Relaxed structures from a DFT study of cyclo[CH2CH2CH2CHCH] adsorbed on Si-terminated IrSi(011) (axes b < a < c)

They can include metastable forms and reference structures, such as a clean host or a free molecule. Learned potentials proposed many of the starting structures, and made any amorphous part.

A slab (C5H8Ir48Si48), relaxed in rev-vdW-DF2 with the first 48 atoms held:
109
Lattice="13.176 0 0 -5.5698 11.9409 0 0 0 25" pbc="T T F"
Si 6.923 2.416 6
Si -0.296 2.818 6
Si 2.237 5.401 6
Si 8.194 5.803 6
Si -2.449 8.386 6
Si 3.507 8.788 6
Si 6.04 11.371 6
Si -1.179 11.774 6
Ir 0.398 0.6 6.788
Ir 4.62 2.107 6.788
Ir 8.888 3.585 6.788
Ir -0.066 5.092 6.788
Ir 4.201 6.571 6.788
Ir 8.423 8.078 6.788
Ir -0.485 9.556 6.788
Ir 3.737 11.063 6.788
Ir 6.696 0.194 7.05
Ir 10.963 1.672 7.05
Ir 2.009 3.179 7.05
Ir 6.277 4.657 7.05
Ir -2.677 6.164 7.05
Ir 1.59 7.643 7.05
Ir 5.812 9.15 7.05
Ir -3.096 10.628 7.05
Si 2.703 0.961 7.837
Si 8.66 1.364 7.837
Si 11.193 3.947 7.837
Si 3.973 4.349 7.837
Si 6.506 6.932 7.837
Si -0.713 7.334 7.837
Si 1.82 9.917 7.837
Si 7.777 10.319 7.837
Si 12.434 0.724 8.916
Si 5.215 1.126 8.916
Si 7.747 3.709 8.916
Si 0.528 4.111 8.916
Si 3.061 6.694 8.916
Si 9.018 7.096 8.916
Si -1.625 9.68 8.916
Si 4.331 10.082 8.916
Ir 10.131 0.415 9.704
Ir 1.222 1.894 9.704
Ir 5.444 3.401 9.704
Ir 9.712 4.879 9.704
Ir 0.758 6.386 9.704
Ir 5.025 7.864 9.704
Ir -3.929 9.371 9.704
Ir 0.339 10.849 9.704
Ir 7.525 1.501 9.914
Ir -1.375 2.976 9.91
Ir 2.834 4.482 9.907
Ir 7.112 5.955 9.901
Ir -1.85 7.473 9.911
Ir 2.433 8.946 9.902
Ir -2.256 11.931 9.907
Ir 6.641 10.456 9.966
Si 9.509 2.65 10.74
Si -1.174 5.254 10.742
Si 4.821 5.64 10.727
Si 7.295 8.239 10.738
Si 0.135 8.625 10.728
Si 2.63 11.224 10.738
Si -4.532 11.61 10.726
Si 3.514 2.27 10.752
Si 0.115 2.146 11.885
Si 6.139 2.486 11.886
Si 8.598 5.119 11.87
Si 1.452 5.471 11.876
Si 3.984 8.08 11.906
Si -3.233 8.463 11.877
Si -0.77 11.102 11.881
Si 5.259 11.451 11.875
Ir 6.287 4.823 12.548
Ir 1.625 7.819 12.55
Ir 6.848 0.282 12.6
Ir 10.985 1.85 12.588
Ir 2.167 3.267 12.599
Ir -2.529 6.257 12.577
Ir -3.071 10.796 12.584
Ir 4.203 1.346 12.815
Ir 8.38 2.882 12.8
Ir -0.486 4.336 12.809
Ir 3.686 5.853 12.756
Ir 7.971 7.296 12.756
Ir -0.992 8.844 12.791
Ir 5.903 9.269 12.765
Ir 3.308 10.309 12.793
Ir 7.502 11.83 12.765
Si 9.097 0.651 13.408
Si 1.861 1.048 13.409
Si 4.423 3.635 13.424
Si 10.355 4.045 13.409
Si -0.263 6.62 13.401
Si 8.225 9.575 13.374
Si 0.977 10.002 13.401
Si 5.69 6.936 13.641
C 5.256 9.11 14.868
H 4.169 9.309 14.856
C 5.53 7.67 15.374
H 6.214 11.028 15.446
H 8.071 9.443 15.599
H 7.65 7.15 15.812
C 5.982 10.029 15.849
H 4.684 7.268 15.954
C 6.826 7.753 16.231
C 7.217 9.245 16.294
H 5.315 10.175 16.722
H 6.628 7.356 17.238
H 7.591 9.558 17.28

A slab (C5H8Ir48Si48), relaxed in rev-vdW-DF2 with the first 48 atoms held:
109
Lattice="13.176 0 0 -5.5698 11.9409 0 0 0 25" pbc="T T F"
Si 6.923 2.416 6
Si -0.296 2.818 6
Si 2.237 5.401 6
Si 8.194 5.803 6
Si -2.449 8.386 6
Si 3.507 8.788 6
Si 6.04 11.371 6
Si -1.179 11.774 6
Ir 0.398 0.6 6.788
Ir 4.62 2.107 6.788
Ir 8.888 3.585 6.788
Ir -0.066 5.092 6.788
Ir 4.201 6.571 6.788
Ir 8.423 8.078 6.788
Ir -0.485 9.556 6.788
Ir 3.737 11.063 6.788
Ir 6.696 0.194 7.05
Ir 10.963 1.672 7.05
Ir 2.009 3.179 7.05
Ir 6.277 4.657 7.05
Ir -2.677 6.164 7.05
Ir 1.59 7.643 7.05
Ir 5.812 9.15 7.05
Ir -3.096 10.628 7.05
Si 2.703 0.961 7.837
Si 8.66 1.364 7.837
Si 11.193 3.947 7.837
Si 3.973 4.349 7.837
Si 6.506 6.932 7.837
Si -0.713 7.334 7.837
Si 1.82 9.917 7.837
Si 7.777 10.319 7.837
Si 12.434 0.724 8.916
Si 5.215 1.126 8.916
Si 7.747 3.709 8.916
Si 0.528 4.111 8.916
Si 3.061 6.694 8.916
Si 9.018 7.096 8.916
Si -1.625 9.68 8.916
Si 4.331 10.082 8.916
Ir 10.131 0.415 9.704
Ir 1.222 1.894 9.704
Ir 5.444 3.401 9.704
Ir 9.712 4.879 9.704
Ir 0.758 6.386 9.704
Ir 5.025 7.864 9.704
Ir -3.929 9.371 9.704
Ir 0.339 10.849 9.704
Ir 7.516 1.501 9.899
Ir -1.38 2.971 9.908
Ir 2.831 4.498 9.894
Ir 7.115 5.961 9.897
Ir -1.854 7.468 9.911
Ir 2.425 8.939 9.904
Ir 6.638 10.451 9.911
Ir 3.331 0.032 9.982
Si 3.515 2.313 10.722
Si 9.498 2.647 10.722
Si -1.183 5.253 10.732
Si 4.82 5.636 10.712
Si 7.308 8.237 10.742
Si 0.129 8.608 10.73
Si 2.645 11.214 10.718
Si -4.563 11.601 10.736
Si 0.077 2.106 11.877
Si 6.058 2.467 11.908
Si 8.574 5.096 11.873
Si 1.413 5.434 11.865
Si 3.903 8.089 11.879
Si -3.26 8.42 11.886
Si -0.808 10.999 11.866
Si 5.245 11.417 11.882
Ir 6.834 0.217 12.507
Ir 2.168 3.218 12.506
Ir 6.255 4.803 12.52
Ir 10.946 1.825 12.565
Ir -2.548 6.212 12.587
Ir 1.59 7.78 12.557
Ir 5.948 9.203 12.595
Ir -3.126 10.739 12.576
Ir 3.642 5.827 12.737
Ir 4.184 1.188 12.797
Ir 8.325 2.843 12.765
Ir -0.514 4.289 12.782
Ir 7.972 7.271 12.79
Ir -1.016 8.796 12.797
Ir 3.303 10.267 12.789
Ir 7.47 11.812 12.793
Si 9.071 0.615 13.383
Si 1.842 1.034 13.387
Si 10.31 4.002 13.408
Si -0.286 6.564 13.412
Si 5.63 6.963 13.407
Si 8.191 9.551 13.423
Si 0.974 9.955 13.402
Si 4.326 3.661 13.563
H 5.959 1.34 14.815
C 4.881 1.536 14.861
C 4.572 2.972 15.305
H -1.661 11.562 15.448
H 2.058 1.214 15.606
C 4.146 0.622 15.841
H 5.426 3.446 15.813
H 2.479 3.513 15.828
C 3.313 2.903 16.213
C 2.918 1.413 16.292
H 4.825 0.478 16.706
H 3.56 3.293 17.212
H 2.554 1.11 17.285

A slab (C5H8Ir48Si48), relaxed in rev-vdW-DF2 with the first 48 atoms held:
109
Lattice="13.176 0 0 -5.5698 11.9409 0 0 0 25" pbc="T T F"
Si 6.923 2.416 6
Si -0.296 2.818 6
Si 2.237 5.401 6
Si 8.194 5.803 6
Si -2.449 8.386 6
Si 3.507 8.788 6
Si 6.04 11.371 6
Si -1.179 11.774 6
Ir 0.398 0.6 6.788
Ir 4.62 2.107 6.788
Ir 8.888 3.585 6.788
Ir -0.066 5.092 6.788
Ir 4.201 6.571 6.788
Ir 8.423 8.078 6.788
Ir -0.485 9.556 6.788
Ir 3.737 11.063 6.788
Ir 6.696 0.194 7.05
Ir 10.963 1.672 7.05
Ir 2.009 3.179 7.05
Ir 6.277 4.657 7.05
Ir -2.677 6.164 7.05
Ir 1.59 7.643 7.05
Ir 5.812 9.15 7.05
Ir -3.096 10.628 7.05
Si 2.703 0.961 7.837
Si 8.66 1.364 7.837
Si 11.193 3.947 7.837
Si 3.973 4.349 7.837
Si 6.506 6.932 7.837
Si -0.713 7.334 7.837
Si 1.82 9.917 7.837
Si 7.777 10.319 7.837
Si 12.434 0.724 8.916
Si 5.215 1.126 8.916
Si 7.747 3.709 8.916
Si 0.528 4.111 8.916
Si 3.061 6.694 8.916
Si 9.018 7.096 8.916
Si -1.625 9.68 8.916
Si 4.331 10.082 8.916
Ir 10.131 0.415 9.704
Ir 1.222 1.894 9.704
Ir 5.444 3.401 9.704
Ir 9.712 4.879 9.704
Ir 0.758 6.386 9.704
Ir 5.025 7.864 9.704
Ir -3.929 9.371 9.704
Ir 0.339 10.849 9.704
Ir -2.237 11.937 9.847
Ir 7.52 1.504 9.917
Ir -1.366 2.98 9.9
Ir 2.837 4.477 9.923
Ir 7.114 5.971 9.922
Ir -1.853 7.47 9.913
Ir 2.434 8.951 9.908
Ir 6.612 10.428 9.898
Si -4.548 11.611 10.589
Si 9.498 2.667 10.725
Si -1.167 5.25 10.742
Si 0.139 8.618 10.717
Si 3.484 2.264 10.782
Si 4.824 5.63 10.758
Si 7.326 8.231 10.8
Si 2.608 11.229 10.753
Si 0.177 2.102 11.948
Si 6.121 2.499 11.901
Si 8.582 5.177 11.906
Si 1.484 5.434 11.899
Si 3.936 8.111 11.896
Si -3.268 8.465 11.938
Si -0.735 11.103 11.858
Si 5.193 11.412 11.853
Ir -3.066 10.799 12.304
Ir 10.981 1.833 12.512
Ir 7.442 11.77 12.547
Ir 6.848 0.294 12.627
Ir 6.297 4.838 12.627
Ir -2.51 6.254 12.589
Ir 1.615 7.803 12.556
Ir 5.984 9.231 12.607
Ir 2.158 3.219 12.669
Ir 4.173 1.298 12.815
Ir 8.379 2.889 12.791
Ir -0.479 4.306 12.804
Ir 3.705 5.864 12.819
Ir -0.993 8.845 12.766
Ir 3.306 10.297 12.819
Ir 8.036 7.386 12.892
Si 9.103 0.657 13.405
Si 4.399 3.595 13.437
Si 10.36 4.03 13.38
Si -0.258 6.602 13.394
Si 5.682 7.037 13.45
Si 0.971 9.998 13.411
Si 1.841 0.776 13.651
Si 8.295 9.782 13.653
H 6.243 11.771 15.138
C 1.463 0.097 15.43
C -4.51 10.494 15.432
H 0.011 1.781 15.639
H -3.674 9.89 15.822
H 2.394 0.219 16.009
C 0.284 0.833 16.132
H 6.768 9.566 16.12
C 6.734 11.769 16.131
C 7.423 10.423 16.348
H 11.532 0.055 16.881
H 0.566 1.078 17.169
H 7.738 10.328 17.402

A slab (C5H8Ir48Si48), relaxed in rev-vdW-DF2 with the first 48 atoms held:
109
Lattice="13.176 0 0 -5.5698 11.9409 0 0 0 25" pbc="T T F"
Si 6.923 2.416 6
Si -0.296 2.818 6
Si 2.237 5.401 6
Si 8.194 5.803 6
Si -2.449 8.386 6
Si 3.507 8.788 6
Si 6.04 11.371 6
Si -1.179 11.774 6
Ir 0.398 0.6 6.788
Ir 4.62 2.107 6.788
Ir 8.888 3.585 6.788
Ir -0.066 5.092 6.788
Ir 4.201 6.571 6.788
Ir 8.423 8.078 6.788
Ir -0.485 9.556 6.788
Ir 3.737 11.063 6.788
Ir 6.696 0.194 7.05
Ir 10.963 1.672 7.05
Ir 2.009 3.179 7.05
Ir 6.277 4.657 7.05
Ir -2.677 6.164 7.05
Ir 1.59 7.643 7.05
Ir 5.812 9.15 7.05
Ir -3.096 10.628 7.05
Si 2.703 0.961 7.837
Si 8.66 1.364 7.837
Si 11.193 3.947 7.837
Si 3.973 4.349 7.837
Si 6.506 6.932 7.837
Si -0.713 7.334 7.837
Si 1.82 9.917 7.837
Si 7.777 10.319 7.837
Si 12.434 0.724 8.916
Si 5.215 1.126 8.916
Si 7.747 3.709 8.916
Si 0.528 4.111 8.916
Si 3.061 6.694 8.916
Si 9.018 7.096 8.916
Si -1.625 9.68 8.916
Si 4.331 10.082 8.916
Ir 10.131 0.415 9.704
Ir 1.222 1.894 9.704
Ir 5.444 3.401 9.704
Ir 9.712 4.879 9.704
Ir 0.758 6.386 9.704
Ir 5.025 7.864 9.704
Ir -3.929 9.371 9.704
Ir 0.339 10.849 9.704
Ir 7.523 1.501 9.911
Ir -1.37 2.975 9.901
Ir 7.118 5.962 9.907
Ir -1.848 7.47 9.913
Ir 2.428 8.945 9.908
Ir 6.634 10.449 9.904
Ir -2.26 11.927 9.901
Ir 2.837 4.484 9.961
Si 3.491 2.267 10.749
Si 9.509 2.654 10.729
Si -1.171 5.251 10.739
Si 4.841 5.639 10.72
Si 0.135 8.621 10.739
Si 2.629 11.223 10.743
Si -4.551 11.609 10.718
Si 7.317 8.24 10.754
Si 0.179 2.111 11.913
Si 6.15 2.488 11.871
Si 8.608 5.131 11.881
Si 1.457 5.476 11.874
Si 3.921 8.118 11.883
Si -3.23 8.454 11.885
Si -0.773 11.092 11.872
Si 5.252 11.439 11.875
Ir -3.085 10.791 12.541
Ir 6.846 0.286 12.582
Ir 10.999 1.845 12.551
Ir 6.308 4.827 12.576
Ir -2.52 6.251 12.598
Ir 1.614 7.818 12.582
Ir 5.971 9.235 12.603
Ir 7.487 11.815 12.739
Ir 4.174 1.329 12.778
Ir 8.387 2.874 12.796
Ir 2.113 3.295 12.752
Ir -0.492 4.334 12.798
Ir 3.701 5.856 12.755
Ir 8.01 7.316 12.815
Ir -0.991 8.851 12.8
Ir 3.318 10.304 12.81
Si 9.112 0.647 13.404
Si 4.444 3.605 13.369
Si 10.356 4.03 13.407
Si -0.271 6.618 13.407
Si 5.665 7.015 13.406
Si 8.229 9.606 13.423
Si 0.983 10.013 13.409
Si 1.882 0.963 13.633
C 1.677 3.163 14.903
H 0.683 3.638 14.993
C 1.595 1.67 15.353
H 3.697 3.833 15.492
H 0.582 1.421 15.711
C 2.654 3.829 15.887
H 3.63 1.282 16.074
H 2.406 4.885 16.081
C 2.629 1.514 16.48
C 2.652 2.913 17.117
H 2.364 0.71 17.181
H 1.738 3.076 17.714
H 3.519 3.082 17.774

A slab (C5H8Ir48Si48), relaxed in rev-vdW-DF2 with the first 48 atoms held:
109
Lattice="13.176 0 0 -5.5698 11.9409 0 0 0 25" pbc="T T F"
Si 6.923 2.416 6
Si -0.296 2.818 6
Si 2.237 5.401 6
Si 8.194 5.803 6
Si -2.449 8.386 6
Si 3.507 8.788 6
Si 6.04 11.371 6
Si -1.179 11.774 6
Ir 0.398 0.6 6.788
Ir 4.62 2.107 6.788
Ir 8.888 3.585 6.788
Ir -0.066 5.092 6.788
Ir 4.201 6.571 6.788
Ir 8.423 8.078 6.788
Ir -0.485 9.556 6.788
Ir 3.737 11.063 6.788
Ir 6.696 0.194 7.05
Ir 10.963 1.672 7.05
Ir 2.009 3.179 7.05
Ir 6.277 4.657 7.05
Ir -2.677 6.164 7.05
Ir 1.59 7.643 7.05
Ir 5.812 9.15 7.05
Ir -3.096 10.628 7.05
Si 2.703 0.961 7.837
Si 8.66 1.364 7.837
Si 11.193 3.947 7.837
Si 3.973 4.349 7.837
Si 6.506 6.932 7.837
Si -0.713 7.334 7.837
Si 1.82 9.917 7.837
Si 7.777 10.319 7.837
Si 12.434 0.724 8.916
Si 5.215 1.126 8.916
Si 7.747 3.709 8.916
Si 0.528 4.111 8.916
Si 3.061 6.694 8.916
Si 9.018 7.096 8.916
Si -1.625 9.68 8.916
Si 4.331 10.082 8.916
Ir 10.131 0.415 9.704
Ir 1.222 1.894 9.704
Ir 5.444 3.401 9.704
Ir 9.712 4.879 9.704
Ir 0.758 6.386 9.704
Ir 5.025 7.864 9.704
Ir -3.929 9.371 9.704
Ir 0.339 10.849 9.704
Ir 7.516 1.501 9.902
Ir -1.38 2.972 9.907
Ir 2.831 4.496 9.898
Ir 7.116 5.962 9.896
Ir -1.854 7.467 9.911
Ir 2.425 8.939 9.903
Ir 6.638 10.451 9.911
Ir 3.332 0.036 9.983
Si 3.516 2.313 10.732
Si 9.499 2.647 10.721
Si -1.182 5.252 10.734
Si 4.821 5.637 10.711
Si 7.308 8.236 10.745
Si 0.129 8.608 10.728
Si 2.645 11.214 10.721
Si -4.566 11.607 10.73
Si 0.082 2.108 11.876
Si 6.061 2.471 11.906
Si 8.577 5.099 11.873
Si 1.415 5.431 11.866
Si 3.906 8.092 11.878
Si -3.257 8.415 11.885
Si -0.803 11.002 11.863
Si 5.246 11.418 11.882
Ir 6.837 0.217 12.513
Ir 2.177 3.216 12.523
Ir 6.257 4.807 12.518
Ir 10.949 1.826 12.563
Ir -2.545 6.212 12.591
Ir 1.591 7.78 12.552
Ir 5.95 9.205 12.599
Ir -3.126 10.743 12.553
Ir 3.643 5.832 12.735
Ir 4.199 1.188 12.813
Ir 8.327 2.844 12.763
Ir -0.511 4.289 12.783
Ir 7.975 7.274 12.794
Ir -1.014 8.799 12.794
Ir 3.305 10.269 12.793
Ir 7.472 11.812 12.792
Si 9.076 0.617 13.384
Si 1.839 1.033 13.392
Si 10.312 4.001 13.409
Si -0.283 6.566 13.412
Si 5.631 6.966 13.409
Si 8.195 9.555 13.419
Si 0.976 9.954 13.4
Si 4.328 3.676 13.577
H 6.033 1.392 14.774
C 4.95 1.549 14.849
C 4.629 2.985 15.303
H 3.45 0.025 15.428
H 2.504 2.754 15.758
H 5.5 3.465 15.782
C 4.289 0.59 15.863
H -0.555 11.772 16.201
C 3.467 2.835 16.294
C 3.789 1.507 16.999
H 3.387 3.69 16.981
H 2.927 1.082 17.535
H 4.595 1.665 17.735
